Relaxed structures: amorphous SiO2/HfO2 with an oxide layer of 50% Ga and 50% Ho

Each slab has the added oxide between SiO2 below and HfO2 above. Learned potentials melted, quenched and relaxed it. DFT then relaxed only its middle, for up to 12 steps.

A slab (Ga4Hf24Ho4O108Si24), relaxed in r2SCAN:
164
Lattice="10.5 0 0 0 10.5 0 0 0 29" pbc="T T F"
O 8.038 7.598 5.331
O 1.297 8.131 5.416
O 9.515 9.741 5.354
O 1.614 5.299 5.534
O 1.598 0.231 5.581
O 8.597 4.931 5.716
O 2.584 2.646 5.83
O 6.602 9.758 5.81
Si 0.568 9.525 5.914
Si 8.099 9.102 5.961
O 4.185 0.449 6.292
O 0.085 3.268 6.328
Si 1.607 3.85 6.338
Si 8.619 6.443 6.295
Si 1.216 6.733 6.257
Si 2.69 1.112 6.413
O 10.165 6.702 6.696
Si 9.147 3.828 6.792
Si 5.559 10.349 6.95
O 7.977 2.748 6.958
O 0.426 9.484 7.54
O 2.138 6.81 7.592
O 8.351 9.051 7.573
O 6.371 1.012 7.697
O 7.773 6.522 7.668
O 2.039 4.202 7.857
O 2.243 1.185 7.983
O 9.152 0.88 8.158
Si 7.746 1.691 8.153
O 5.19 9.317 8.181
O 9.245 4.48 8.3
Si 9.56 9.828 8.328
Si 2.451 5.575 8.605
O 4.31 2.984 8.815
Si 8.066 5.465 8.848
O 6.657 4.666 8.927
O 4.051 5.562 8.85
Si 3.328 1.7 9.181
Si 5.066 4.344 9.394
O 4.394 0.608 9.727
O 7.562 2.249 9.673
Si 5.293 9.756 9.71
O 1.301 5.885 9.824
O 9.458 9.197 9.792
O 8.934 6.064 10.137
O 6.859 10.009 10.109
O 2.384 1.903 10.509
O 4.711 8.588 10.615
O 9.886 2.94 10.759
Si 10.456 6.15 10.794
Si 8.289 9.748 10.776
Si 8.466 2.21 11.038
O 5.022 4.172 11.016
O 8.969 0.621 11.275
O 10.458 7.519 11.745
O 3.042 10.054 11.906
Si 2.778 1.108 11.969
Hf 0.777 3.24 12.107
O 0.278 5.203 12.071
Si 4.082 8.804 12.118
O 8.195 8.805 12.067
Si 4.229 3.607 12.328
O 2.697 4.176 12.338
O 4.088 1.985 12.437
O 7.872 2.42 12.487
O 3.279 7.496 12.496
O 1.415 1.417 12.767
Si 9.486 8.172 12.908
O 5.282 9.253 13.074
Ho 1.991 6.173 13.302
O 10.442 9.418 13.482
Ho 9.288 1.012 13.614
O 4.967 4.113 13.701
O 6.04 6.608 13.671
O 10.262 3.11 13.771
O 8.65 7.543 14.095
Hf 6.705 8.46 14.19
Si 6.133 5.176 14.338
O 7.554 10.408 14.401
O 7.602 4.599 14.456
O 0.945 7.395 14.81
O 2.359 9.698 14.823
Si 0.877 9.031 14.859
Ga 9.027 3.738 15.063
O 2.572 5.179 15.137
O 8.757 1.952 15.59
Ga 7.083 1.109 15.673
O 2.719 2.11 15.717
O 5.449 5.226 15.834
Hf 3.746 3.824 15.889
O 5.909 8.705 15.95
O 5.625 2.229 15.978
Ga 3.003 0.324 16.078
O 0.016 9.668 16.058
O 10.119 4.258 16.428
Ho 1.005 5.984 16.68
Ho 0.638 2.362 17.181
O 4.366 0.169 17.361
O 2.098 3.994 17.41
O 2.166 7.849 17.435
O 7.053 0.476 17.546
O 1.733 0.333 17.578
O 7.214 3.819 17.644
Hf 6.167 5.66 17.74
O 7.351 7.293 17.67
O 10.185 7.4 17.682
Ga 0.649 9.075 17.755
O 4.603 4.07 17.885
Hf 5.797 8.97 17.898
Hf 5.807 2.253 18
O 4.792 7.044 18.192
O 9.507 2.129 18.686
O 9.672 9.484 18.932
Hf 8.785 7.429 19.047
Hf 3.094 0.331 19.135
Hf 3.077 7.546 19.146
Hf 8.384 0.443 19.169
Hf 3.007 3.76 19.194
Hf 8.486 3.903 19.2
O 4.285 2.027 19.294
O 9.516 5.531 19.271
O 4.341 9.219 19.373
O 1.754 2.208 19.53
O 7.141 9.194 19.538
O 6.898 5.447 19.638
O 2.261 5.666 19.556
O 1.782 9.169 19.645
O 7.069 2.129 19.659
O 2.989 0.397 21.267
O 8.239 0.396 21.272
O 2.987 3.897 21.27
O 8.239 3.896 21.273
O 2.989 7.396 21.266
O 8.241 7.395 21.272
O 0.461 0.396 21.46
O 5.711 0.396 21.464
O 0.459 3.897 21.464
O 5.709 3.894 21.463
O 0.46 7.397 21.463
O 5.713 7.395 21.463
Hf 1.576 9.146 21.749
Hf 1.575 2.148 21.751
Hf 6.827 2.147 21.756
Hf 1.575 5.648 21.75
Hf 6.826 5.644 21.754
Hf 6.827 9.146 21.753
Hf 4.239 0.394 22.854
Hf 9.492 0.395 22.855
Hf 4.238 3.894 22.854
Hf 9.489 3.896 22.858
Hf 4.239 7.395 22.851
Hf 9.49 7.396 22.856
O 2.944 2.148 23.226
O 8.196 2.148 23.231
O 8.194 5.647 23.23
O 2.943 5.651 23.225
O 2.945 9.149 23.223
O 8.195 9.149 23.229
O 0.137 2.144 23.277
O 5.386 2.145 23.281
O 0.136 5.646 23.279
O 5.384 5.644 23.276
O 0.138 9.146 23.276
O 5.386 9.144 23.276

A slab (Ga4Hf24Ho4O108Si24), relaxed in r2SCAN:
164
Lattice="10.5 0 0 0 10.5 0 0 0 29" pbc="T T F"
O 6.117 7.909 5.321
O 3.55 8.438 5.259
O 8.722 7.001 5.492
O 0.806 8.001 5.453
O 2.307 5.9 5.7
O 5.354 0.035 5.918
Si 2.321 7.546 5.881
Si 4.986 8.916 5.946
O 6.654 5.325 5.961
Si 7.18 6.887 6.051
O 6.625 2.439 6.323
Si 10.06 7.42 6.357
Si 6.469 0.862 6.843
O 7.717 10.283 6.787
O 0.992 3.598 6.894
Si 6.401 3.985 6.904
Si 1.484 5.181 6.949
O 0.138 6.085 7.118
O 9.618 8.591 7.409
O 4.889 4.062 7.473
O 7.299 7.582 7.537
O 2.421 7.739 7.496
O 4.834 8.659 7.552
Si 8.091 9.01 7.774
O 7.447 4.266 8.103
Si 1.266 2.675 8.229
O 2.571 5.163 8.175
O 0.709 1.144 8.341
Si 3.432 8.661 8.346
O 2.777 10.134 8.339
O 2.889 2.609 8.42
O 6.251 1.048 8.468
Si 3.678 4.028 8.54
Si 1.586 0.143 9.287
O 7.868 9.62 9.258
O 0.505 3.5 9.4
Si 7.147 5.139 9.484
O 5.729 5.987 9.539
O 8.274 6.266 9.735
Si 7.021 0.43 9.776
O 3.83 7.985 9.76
O 0.963 9.301 9.947
O 4.113 3.979 10.093
O 7.977 1.544 10.458
Si 4.879 6.999 10.518
O 2.111 1.034 10.56
O 7.226 4.048 10.67
Si 0.326 4.089 10.877
O 10.432 5.635 10.932
O 5.968 10.403 10.896
Si 9.103 6.545 11.094
O 9.586 8.078 11.161
Si 8.039 2.852 11.436
Si 3.435 4.551 11.433
O 5.916 7.851 11.411
Si 0.537 8.719 11.424
O 1.848 4.146 11.525
O 3.915 6.092 11.495
O 9.645 3.234 11.61
Si 6.35 9.302 12.048
Si 2.036 0.603 12.102
O 1.415 7.696 12.263
O 0.612 10.18 12.302
O 8.266 6.101 12.385
O 7.881 9.528 12.538
O 3.915 3.81 12.809
O 3.268 10.405 12.775
O 7.292 2.68 12.852
O 1.508 1.783 13.127
O 5.682 9.385 13.533
Ga 2.401 3.25 13.8
Ho 5.737 3.304 14.126
Ga 7.819 6.087 14.088
O 1.056 4.47 14.167
Ho 1.382 6.861 14.239
Ga 7.589 9.546 14.361
Hf 0.59 0.256 14.48
Ho 3.762 9.176 14.533
O 6.17 5.428 14.656
O 1.516 9.083 14.697
O 3.405 6.799 14.786
O 8.038 7.756 14.913
O 9.723 2.583 15.023
O 9.24 10.416 14.997
O 3.648 2.684 15.094
O 9.224 5.302 15.103
Si 10.334 4.074 15.253
O 6.884 0.137 15.792
O 1.648 1.195 15.849
Ga 4.916 6.399 15.777
O 6.672 2.876 16.023
O 5.223 8.198 15.998
O 4.121 0.247 16.126
Hf 8.418 1.524 16.227
Si 3.17 1.564 16.238
O 0.421 7.143 16.247
O 0.647 4.128 16.635
Hf 8.929 7.317 16.687
Hf 5.843 9.582 17.196
O 5.305 5.53 17.413
O 7.654 8.726 17.523
O 8.582 3.083 17.592
Hf 6.839 4.106 17.602
O 3.152 2.385 17.674
O 8.164 5.802 17.69
O 2.789 5.867 17.805
O 9.192 0.682 17.86
Hf 1.393 7.335 18.026
O 2.307 9.065 17.965
Hf 1.599 3.976 18.345
O 9.971 7.791 18.502
O 5.026 0.22 18.73
O 4.97 7.96 18.796
O 5.801 3.156 18.938
O 0.545 5.564 19.086
O 0.509 2.663 19.236
Hf 4.167 6.123 19.207
Ho 8.729 9.409 19.316
Hf 9.113 2.264 19.367
Hf 4.187 2.143 19.471
Hf 3.581 9.362 19.451
Hf 9.121 5.934 19.556
O 3.169 4.047 19.795
O 8.207 4.143 19.904
O 2.706 7.442 19.946
O 2.842 0.659 20.036
O 7.962 0.747 20.072
O 7.971 7.478 20.067
O 4.041 2.345 21.626
O 9.29 2.342 21.625
O 4.042 5.834 21.625
O 9.291 5.839 21.624
O 4.045 9.335 21.62
O 9.297 9.337 21.624
O 1.511 2.337 21.815
O 6.762 2.339 21.819
O 1.512 5.836 21.816
O 6.763 5.837 21.821
O 1.517 9.338 21.823
O 6.768 9.336 21.813
Hf 2.628 0.589 22.105
Hf 7.88 0.589 22.101
Hf 2.632 4.088 22.107
Hf 7.88 4.088 22.107
Hf 2.631 7.586 22.103
Hf 7.883 7.587 22.106
Hf 0.043 2.338 23.209
Hf 5.293 2.337 23.211
Hf 0.045 5.837 23.21
Hf 5.294 5.835 23.212
Hf 0.044 9.336 23.212
Hf 5.296 9.335 23.204
O 1.187 0.589 23.634
O 3.997 0.59 23.576
O 6.438 0.584 23.626
O 9.245 0.591 23.577
O 1.192 4.085 23.633
O 3.998 4.095 23.585
O 6.442 4.084 23.636
O 9.249 4.095 23.582
O 1.193 7.585 23.632
O 4.001 7.588 23.575
O 6.443 7.589 23.633
O 9.251 7.589 23.582

A slab (Ga4Hf24Ho4O108Si24), relaxed in r2SCAN:
164
Lattice="10.5 0 0 0 10.5 0 0 0 29" pbc="T T F"
O 10.174 3.996 5.231
O 0.719 6.55 5.298
O 10.313 9.225 5.391
O 7.575 3.194 5.532
O 9.475 1.37 5.622
O 2.319 4.42 5.609
O 6.128 1.006 5.708
Si 9.132 2.937 5.939
O 4.923 3.544 5.883
Si 0.816 5 5.863
Si 0.765 8.012 6.002
O 2.261 8.677 6.062
Si 6.217 2.586 6.21
O 4.152 6.164 6.151
Si 10.264 0.127 6.275
O 5.412 8.695 6.285
Si 3.755 4.588 6.382
O 3.888 0.28 6.462
O 1.303 0.606 6.491
Si 5.433 10.312 6.603
Si 2.505 10.096 6.864
Si 4.936 7.294 7.028
O 9.269 3.171 7.543
O 0.504 5.069 7.461
O 6.242 6.45 7.475
O 0.287 7.834 7.546
O 9.679 10.195 7.738
O 6.409 2.52 7.835
O 3.454 4.271 7.945
O 8.171 8.088 7.896
O 6.099 10.469 8.086
Si 9.75 4.507 8.328
O 4.032 7.667 8.332
Si 9.619 8.668 8.296
O 8.523 5.543 8.454
Si 7.463 6.754 8.467
O 2.544 9.824 8.456
Si 6.594 1.3 8.896
Si 3.724 3.518 9.34
Si 3.365 8.732 9.344
O 2.971 2.145 9.451
O 7.995 1.113 9.665
O 10.185 4.114 9.814
O 9.822 8.539 9.877
O 5.515 1.759 10.017
O 7.055 6.882 10.051
O 4.41 9.595 10.176
O 2.301 7.948 10.27
Ga 3.965 0.859 10.398
O 4.323 4.341 10.523
Si 8.324 1.187 11.265
Si 9.633 4.074 11.333
Si 9.672 8.966 11.424
O 9.44 0.051 11.555
O 8.827 2.688 11.617
O 8.621 5.339 11.593
Si 7.626 6.639 11.567
Si 1.958 7.933 11.845
O 3.172 0.766 12.01
O 8.446 8.023 12.027
O 7.094 0.736 12.193
O 0.448 4.119 12.242
O 1.678 6.419 12.223
O 0.573 8.719 12.177
Ho 4.884 4.382 12.611
O 6.436 6.452 12.671
O 3.201 8.578 12.659
Si 1.487 5.071 13.063
Si 3.49 10.136 13.096
O 5.471 2.488 13.252
O 2.933 4.423 13.27
Si 6.14 1.056 13.485
O 5.117 10.188 13.479
Ho 6.526 8.263 14.232
O 2.558 10.385 14.362
O 0.752 5.307 14.501
O 6.95 0.823 14.847
O 10.324 2.397 14.869
Hf 1.064 0.799 15.21
O 8.312 7.768 15.269
O 9.734 10.439 15.317
Ga 0.918 3.753 15.436
O 2.375 2.619 15.728
O 5.499 7.743 15.898
Ho 8.4 1.963 15.988
O 7.76 4.082 16.082
Ga 9.45 8.89 16.159
O 4.788 3.768 16.255
Ho 9.145 5.846 16.31
O 0.153 7.576 16.652
Si 3.491 3.054 16.853
O 1.35 0.307 17
O 0.106 4.216 16.955
Hf 6.308 4.34 17.469
O 7.351 6.209 17.623
O 3.946 1.801 17.834
Hf 5.691 7.73 17.842
O 6.682 2.214 17.88
O 6.865 9.561 17.934
O 9.267 1.774 18.019
O 2.771 3.974 18.005
O 9.481 9.35 18.103
O 4.895 5.863 18.206
O 4.36 9.287 18.259
Hf 5.529 0.527 18.468
O 9.719 5.916 18.512
Hf 0.319 0.51 18.642
Hf 0.39 7.707 18.629
Hf 0.647 4.329 18.896
O 1.728 6.278 18.852
O 1.226 2.155 19.176
O 1.503 9.322 19.317
O 7.182 4.198 19.377
Hf 8.125 2.325 19.613
Hf 3.456 5.656 19.67
Hf 8.105 5.989 19.691
O 6.952 7.655 19.726
Hf 8.072 9.387 19.691
Hf 3.111 2.535 19.754
Ga 3.294 9.259 19.84
O 6.902 0.633 19.968
O 4.113 0.596 20.129
O 9.472 0.509 20.237
O 4.518 3.946 20.192
O 9.584 3.892 20.154
O 4.062 7.559 20.2
O 9.52 7.724 20.198
O 2.012 4.212 20.337
O 3.107 2.327 21.842
O 8.358 2.329 21.846
O 3.099 5.813 21.845
O 8.349 5.813 21.846
O 3.106 9.317 21.844
O 8.358 9.317 21.845
O 0.382 2.319 22.037
O 5.633 2.322 22.039
O 0.375 5.815 22.041
O 5.625 5.821 22.046
O 0.382 9.314 22.033
O 5.628 9.318 22.04
Hf 4.517 0.572 22.328
Hf 9.768 0.566 22.327
Hf 4.511 4.07 22.331
Hf 9.758 4.066 22.332
Hf 4.511 7.569 22.332
Hf 9.763 7.564 22.329
Hf 1.849 2.318 23.424
Hf 7.1 2.321 23.429
Hf 1.844 5.814 23.428
Hf 7.095 5.819 23.432
Hf 1.848 9.314 23.424
Hf 7.098 9.318 23.426
O 3.14 0.57 23.793
O 8.391 0.571 23.793
O 3.135 4.067 23.802
O 8.385 4.07 23.808
O 3.136 7.566 23.799
O 8.388 7.566 23.797
O 0.701 0.564 23.852
O 5.951 0.57 23.854
O 0.694 4.065 23.858
O 5.944 4.07 23.861
O 0.697 7.567 23.857
O 5.947 7.573 23.862

A slab (Ga4Hf24Ho4O108Si24), relaxed in r2SCAN:
164
Lattice="10.5 0 0 0 10.5 0 0 0 29" pbc="T T F"
O 3.506 0.895 5.247
O 6.03 0.002 5.375
O 0.724 1.404 5.398
O 8.492 1.073 5.475
O 3.828 8.836 5.686
Si 4.524 10.298 5.91
Si 2.151 1.126 6.13
O 1.508 7.546 6.248
Si 7.138 0.727 6.32
Si 9.848 1.529 6.255
O 7.426 4.479 6.304
O 4.62 3.964 6.36
O 1.972 4.996 6.456
O 9.909 5.659 6.538
O 9.697 3.078 6.661
Si 2.565 8.672 6.731
O 6.497 2.115 6.891
Si 0.924 6.165 6.922
O 1.912 10.171 6.852
O 2.488 2.455 7.026
Si 6.124 3.7 6.962
Si 3.104 3.962 7.027
Si 8.919 4.444 7.009
O 4.598 0.019 7.548
O 7.571 10.186 7.504
O 9.974 0.565 7.568
O 3.237 8.404 8.205
Si 8.942 10.105 8.386
O 6.092 4.233 8.506
O 3.309 4.565 8.492
O 0.801 6.593 8.491
O 8.658 4.427 8.628
O 9.435 8.549 8.62
Si 4.135 9.627 8.833
Si 7.347 4.149 9.547
Si 0.003 7.634 9.451
O 2.958 10.442 9.642
O 8.543 0.222 9.792
Si 2.914 4.176 10.029
O 5.232 9.298 9.983
O 7.327 2.645 10.164
O 1.306 4.07 10.211
O 1.133 8.5 10.239
O 9.857 2.361 10.386
O 3.54 2.714 10.407
O 9.594 6.851 10.499
Si 8.47 1.576 10.654
O 7.44 5.273 10.726
Si 2.058 9.697 10.779
Si 0.186 3.462 11.207
O 3.458 5.209 11.16
O 1.098 0.273 11.464
Si 8.783 5.863 11.459
Si 4.825 9.786 11.503
O 5.103 0.924 11.58
Si 4.076 2.181 11.838
O 9.734 4.609 11.802
O 3.303 9.212 11.803
O 8.254 1.044 12.135
O 0.753 2.724 12.527
O 4.746 3.451 12.599
Si 4.268 5.037 12.587
O 5.367 6.177 12.732
O 5.785 9.326 12.727
Si 1.35 1.236 12.758
O 2.952 1.51 12.778
O 8.537 6.657 12.842
Ga 6.933 0.316 13.089
O 3.353 5.314 13.949
O 0.72 0.491 14.005
O 6.712 1.946 14.046
Ho 4.497 7.54 14.143
Si 8.977 6.941 14.38
O 7.763 10.184 14.621
O 10.077 8.057 14.65
O 2.635 8.773 14.994
O 4.321 1.111 15.097
O 9.274 5.463 15.079
Si 5.614 2.025 15.216
O 7.572 7.275 15.175
Hf 0.501 9.695 15.49
Ga 8.295 1.282 15.558
O 5.299 3.555 15.673
O 5.303 8.86 15.736
O 5.133 6.173 15.833
Ga 7.158 8.969 15.827
O 1.853 3.497 15.958
Hf 3.46 4.861 15.969
Ho 7.083 5.068 15.972
O 1.656 6.033 16.117
Hf 3.623 10.023 16.131
O 8.86 2.987 16.164
O 9.568 0.245 16.345
Hf 0.173 4.543 16.257
O 1.851 0.375 16.495
O 6.5 1.388 16.508
O 0.493 8.74 17.593
Ho 2.07 2.084 17.748
O 7.103 8.996 17.655
O 3.803 3.536 17.839
O 3.524 6.049 17.756
O 3.372 8.652 17.813
O 10.431 5.757 17.914
O 7.173 6.027 17.871
Hf 1.694 7.112 17.885
Ho 5.382 7.413 17.868
O 4.004 0.757 18.011
O 0.123 3.188 17.98
O 7.148 3.445 17.992
Ga 8.852 2.482 18.148
Hf 5.474 2.228 18.164
O 8.991 0.792 18.967
O 1.689 0.59 19.336
Hf 0.094 9.844 19.273
O 6.261 1.066 19.44
Hf 3.406 9.87 19.447
Hf 7.272 9.906 19.41
Hf 0.322 4.578 19.515
Hf 6.95 4.843 19.465
Hf 3.633 4.873 19.454
O 1.838 5.979 19.598
O 5.296 6.037 19.66
O 5.358 8.917 19.808
O 1.973 3.444 19.887
O 5.349 3.516 19.893
O 8.874 3.793 19.863
O 1.812 8.63 19.919
O 8.947 8.796 19.961
O 0.142 4.68 21.569
O 3.627 4.681 21.57
O 7.132 4.68 21.565
O 0.141 9.932 21.573
O 3.636 9.93 21.577
O 7.139 9.931 21.579
O 0.141 2.154 21.772
O 3.639 2.154 21.77
O 7.143 2.155 21.767
O 0.135 7.406 21.765
O 3.634 7.405 21.771
O 7.136 7.404 21.762
Hf 1.889 3.271 22.058
Hf 5.389 3.27 22.051
Hf 8.892 3.269 22.054
Hf 1.885 8.522 22.058
Hf 5.386 8.522 22.061
Hf 8.887 8.522 22.057
Hf 0.141 0.683 23.161
Hf 3.64 0.685 23.161
Hf 7.141 0.687 23.161
Hf 0.135 5.936 23.155
Hf 3.632 5.932 23.155
Hf 7.134 5.935 23.15
O 1.886 4.642 23.532
O 5.382 4.641 23.52
O 8.885 4.644 23.521
O 1.888 9.891 23.533
O 5.389 9.892 23.534
O 8.894 9.892 23.531
O 1.892 1.834 23.588
O 5.393 1.834 23.581
O 8.89 1.835 23.588
O 1.881 7.085 23.584
O 5.387 7.082 23.583
O 8.882 7.084 23.582

A slab (Ga4Hf24Ho4O108Si24), relaxed in r2SCAN:
164
Lattice="10.5 0 0 0 10.5 0 0 0 29" pbc="T T F"
O 3.889 1.062 5.439
O 4.682 3.587 5.355
O 5.248 6.187 5.433
O 7.399 4.626 5.467
O 4.439 8.883 5.529
O 2.062 2.992 5.792
O 0.279 1.008 5.872
Si 5.783 4.693 5.851
O 9.86 3.636 6.043
Si 3.622 2.554 6.078
O 8.658 9.953 6.128
O 9.553 6.292 6.201
Si 5.192 7.603 6.227
Si 4.602 10.347 6.237
O 6.201 0.14 6.404
Si 0.587 2.57 6.364
Si 8.778 4.847 6.368
O 6.732 8.081 6.505
O 0.325 8.695 6.639
Si 10.162 10.208 6.669
Si 7.301 9.563 6.907
Si 10.303 7.266 7.293
O 5.727 4.439 7.443
O 4.367 7.405 7.598
O 3.867 2.398 7.698
O 4.069 10.345 7.782
O 8.222 4.952 7.914
O 1.017 6.368 7.909
O 0.714 2.523 7.98
O 10.142 0.188 8.223
O 9.318 7.638 8.537
O 7.586 9.566 8.51
Si 6.739 4.906 8.601
Si 4.22 1.172 8.724
Si 10.347 1.604 8.991
Si 4.479 6.776 9.071
O 8.863 2.224 9.204
O 3.215 5.752 9.268
O 5.952 6.154 9.251
Si 1.649 6.215 9.382
O 5.671 1.124 9.464
Si 8.521 8.656 9.528
O 6.811 3.806 9.773
O 3.125 1.14 9.895
O 0.726 5.121 10.125
O 1.664 7.658 10.166
O 4.274 7.938 10.206
Si 8.029 2.959 10.377
O 0.518 1.627 10.47
O 7.572 7.693 10.472
O 9.39 9.486 10.589
Si 6.122 0.813 11.005
Si 2.919 8.117 11.114
O 8.998 3.985 11.165
Si 3.304 0.71 11.446
O 7.362 1.817 11.353
O 6.492 9.8 11.382
Si 10.379 4.793 11.459
O 2.784 9.677 11.575
Si 6.902 8.286 11.813
O 4.803 1.045 11.927
Si 0.906 2.134 11.948
O 0.759 3.684 12.286
O 10.134 6.114 12.308
O 2.372 1.647 12.355
O 2.869 7.204 12.419
O 5.837 7.383 12.641
Ho 9.803 9.524 12.674
O 10.429 1.267 12.945
O 8.008 8.431 13.02
O 4.512 4.74 13.229
Ga 4.238 6.498 13.336
Ga 0.084 6.635 13.949
O 0.252 8.423 14.269
Si 10.009 1.444 14.539
Ga 5.319 3.924 14.596
O 9.175 0.057 14.71
O 8.927 2.623 14.711
Ho 6.974 7.307 14.663
O 5.588 2.03 14.885
O 1.528 5.987 14.905
O 6.767 5.024 14.976
O 9.054 6.274 14.98
O 4.479 7.369 14.998
O 0.741 1.464 15.555
O 3.729 10.397 15.571
Ho 7.368 0.959 15.73
Hf 8.505 4.395 15.763
O 6.923 9.139 15.847
O 4.154 3.763 16.039
Hf 4.261 1.622 16.328
O 0.164 4.175 16.267
Hf 3.722 8.632 16.311
Si 0.987 5.581 16.361
Ho 10.253 8.766 16.396
O 7.415 2.961 16.774
Ga 0.818 2.544 17.038
O 0.278 6.728 17.224
O 1.885 9.08 17.232
O 5.657 0.561 17.428
O 2.191 5.362 17.446
O 8.527 0.153 17.537
O 2.589 2.383 17.495
O 8.319 5.22 17.624
O 8.681 8.016 17.661
O 5.051 8.305 17.762
Hf 3.709 4.182 17.944
Hf 7.037 9.113 17.906
O 5.35 5.419 18.002
O 10.084 2.388 18.323
Hf 6.855 3.924 18.445
O 4.994 2.781 18.5
Hf 8.802 6.541 19.1
Hf 8.977 1.131 19.236
Hf 1.568 6.319 19.247
O 6.935 7.612 19.346
Hf 1.827 9.401 19.291
Hf 5.436 1.073 19.433
Hf 5.052 6.913 19.375
O 3.126 7.729 19.351
O 0.434 7.921 19.417
O 7.253 2.27 19.517
O 0.151 0.023 19.728
O 3.633 0.048 19.701
O 3.471 5.254 19.742
O 6.995 10.298 19.7
O 10.431 5.336 19.753
O 7.27 5.24 19.867
O 1.823 3.639 21.412
O 5.321 3.638 21.412
O 8.817 3.64 21.415
O 1.832 8.889 21.409
O 5.333 8.888 21.413
O 8.828 8.89 21.409
O 1.825 0.918 21.602
O 5.326 0.916 21.609
O 8.825 0.92 21.606
O 1.826 6.167 21.606
O 5.328 6.168 21.608
O 8.827 6.168 21.607
Hf 0.075 5.054 21.895
Hf 3.576 5.054 21.893
Hf 7.075 5.053 21.896
Hf 0.075 10.305 21.888
Hf 3.575 10.304 21.892
Hf 7.076 10.304 21.895
Hf 1.823 2.389 22.995
Hf 5.322 2.392 22.998
Hf 8.822 2.39 22.999
Hf 1.829 7.642 22.994
Hf 5.33 7.641 22.999
Hf 8.829 7.641 22.996
O 0.075 1.243 23.419
O 3.57 1.246 23.418
O 7.074 1.243 23.423
O 0.068 3.686 23.369
O 3.571 3.689 23.37
O 7.066 3.686 23.373
O 0.079 6.495 23.422
O 3.578 6.497 23.418
O 7.08 6.494 23.424
O 0.078 8.937 23.361
O 3.58 8.94 23.37
O 7.081 8.937 23.371

A slab (Ga4Hf24Ho4O108Si24), relaxed in r2SCAN:
164
Lattice="10.5 0 0 0 10.5 0 0 0 29" pbc="T T F"
O 6.951 3.549 5.243
O 6.337 0.711 5.313
O 4.456 2.57 5.614
O 8.089 6.135 5.569
O 9.718 8.455 5.626
Si 6.037 2.273 5.754
O 7.079 8.586 5.795
O 1.895 8.942 5.777
O 0.237 0.528 5.92
O 2.039 2.406 6.25
Si 7.242 4.876 6.215
Si 8.378 7.651 6.161
Si 0.393 9.435 6.219
Si 6.135 9.835 6.234
O 3.613 6.975 6.304
O 4.548 9.423 6.284
O 5.799 5.492 6.609
Si 3.227 8.515 6.632
O 9.952 2.892 6.741
Si 0.662 1.818 6.826
Si 3.451 2.865 6.869
O 3.433 4.455 7.151
Si 4.321 5.8 7.175
O 6.229 2.314 7.352
O 8.01 4.345 7.56
O 8.595 7.397 7.748
O 6.647 10.227 7.732
O 0.296 9.447 7.832
Si 8.977 3.139 8.024
O 2.76 8.645 8.206
O 3.767 2.085 8.287
Si 6.831 1.205 8.353
O 0.946 1.65 8.437
O 8.358 1.677 8.455
O 4.397 6.359 8.671
Si 1.286 8.733 8.894
O 0.512 7.299 9.07
Si 9.375 7.416 9.124
O 9.846 3.53 9.33
O 5.973 1.391 9.707
Si 0.564 2.531 9.746
Si 4.35 1.772 9.846
O 1.892 3.381 10.035
O 8.978 6.1 9.951
O 8.953 8.72 10.019
O 3.559 0.379 10.205
O 5.903 4.786 10.193
Si 4.78 5.906 10.191
O 1.397 9.421 10.317
O 3.365 5.466 10.92
O 0.001 1.786 11.114
O 5.368 7.184 11.064
O 4.311 2.66 11.186
Si 2.175 4.44 11.246
Si 2.615 10.044 11.169
O 0.711 5.194 11.371
Si 9.755 5.885 11.361
Si 9.02 8.586 11.644
Ho 6.857 3.85 11.807
O 10.007 7.357 12.022
O 3.392 8.896 11.995
O 8.81 4.833 12.098
O 7.58 8.115 12.201
O 9.632 9.965 12.234
O 1.785 0.386 12.289
Si 0.183 0.687 12.339
Si 6.196 7.305 12.449
O 2.141 3.659 12.647
O 6.235 5.792 13.11
O 8.351 2.632 13.238
Ho 10.351 3.658 13.24
Si 4.11 9.239 13.407
Ho 3.768 2.434 13.472
O 5.928 2.787 13.503
O 5.494 8.338 13.54
O 4.207 0.277 13.707
O 0.032 1.359 13.798
Si 7.274 2.651 14.423
O 10.41 5.274 14.442
O 3.412 8.361 14.646
Ga 5.853 5.159 14.914
O 4.351 4.135 15.112
O 2.121 2.534 15.154
O 7.339 4.111 15.279
Ga 1.863 8.298 15.569
O 7.415 1.735 15.726
Hf 0.61 1.468 15.756
O 1.327 9.978 15.843
O 6.254 6.635 15.962
Hf 5.092 8.258 16.093
O 9.879 3.015 16.179
Ga 10.468 5.228 16.168
O 1.209 6.811 16.246
O 6.065 9.856 16.38
Ho 3.088 3.601 16.789
Hf 8.021 3.15 17.15
O 3.17 8.418 17.293
O 8.992 5.229 17.354
O 3.753 5.531 17.548
O 10.462 0.665 17.58
O 2.375 1.56 17.637
O 1.123 4.772 17.657
O 8.351 8.285 17.759
O 5.742 7.974 17.994
Hf 1.701 9.998 17.974
O 6.493 4.528 18.084
Hf 7.414 6.501 18.067
Hf 7.223 9.941 18.083
O 7.844 1.335 18.195
Hf 2.105 6.645 18.172
O 0.744 8.325 18.49
O 9.065 3.198 19.113
O 4.018 3.254 19.073
Hf 4.825 5.126 19.21
O 3.424 10.242 19.241
Hf 9.711 1.226 19.347
Hf 10.182 4.846 19.26
Ga 9.622 8.258 19.43
O 8.952 6.501 19.534
Hf 4.546 8.607 19.46
Hf 2.836 1.743 19.566
O 3.614 6.825 19.637
O 8.847 9.934 19.625
O 1.05 0.153 19.81
O 1.087 6.218 19.844
O 6.281 6.476 19.835
O 6.128 9.901 19.767
O 1.163 2.943 19.854
O 10.208 1.343 21.447
O 10.208 4.843 21.448
O 10.208 8.342 21.449
O 4.956 1.343 21.454
O 4.957 4.842 21.454
O 4.958 8.342 21.453
O 2.235 1.338 21.649
O 7.483 1.338 21.649
O 2.235 4.838 21.647
O 7.484 4.839 21.648
O 2.236 8.338 21.645
O 7.485 8.337 21.649
Hf 1.123 3.088 21.932
Hf 6.371 3.088 21.938
Hf 1.122 6.588 21.931
Hf 6.372 6.588 21.938
Hf 1.123 10.088 21.933
Hf 6.372 10.087 21.938
Hf 3.708 1.336 23.038
Hf 8.96 1.337 23.033
Hf 3.707 4.837 23.038
Hf 8.959 4.838 23.034
Hf 3.707 8.336 23.037
Hf 8.96 8.336 23.035
O 5.003 3.09 23.412
O 10.255 3.089 23.404
O 5.003 6.591 23.412
O 10.255 6.59 23.406
O 5.003 10.09 23.41
O 10.255 10.091 23.405
O 2.562 3.088 23.46
O 7.815 3.088 23.46
O 2.562 6.587 23.459
O 7.814 6.587 23.462
O 2.563 10.087 23.46
O 7.815 10.087 23.461
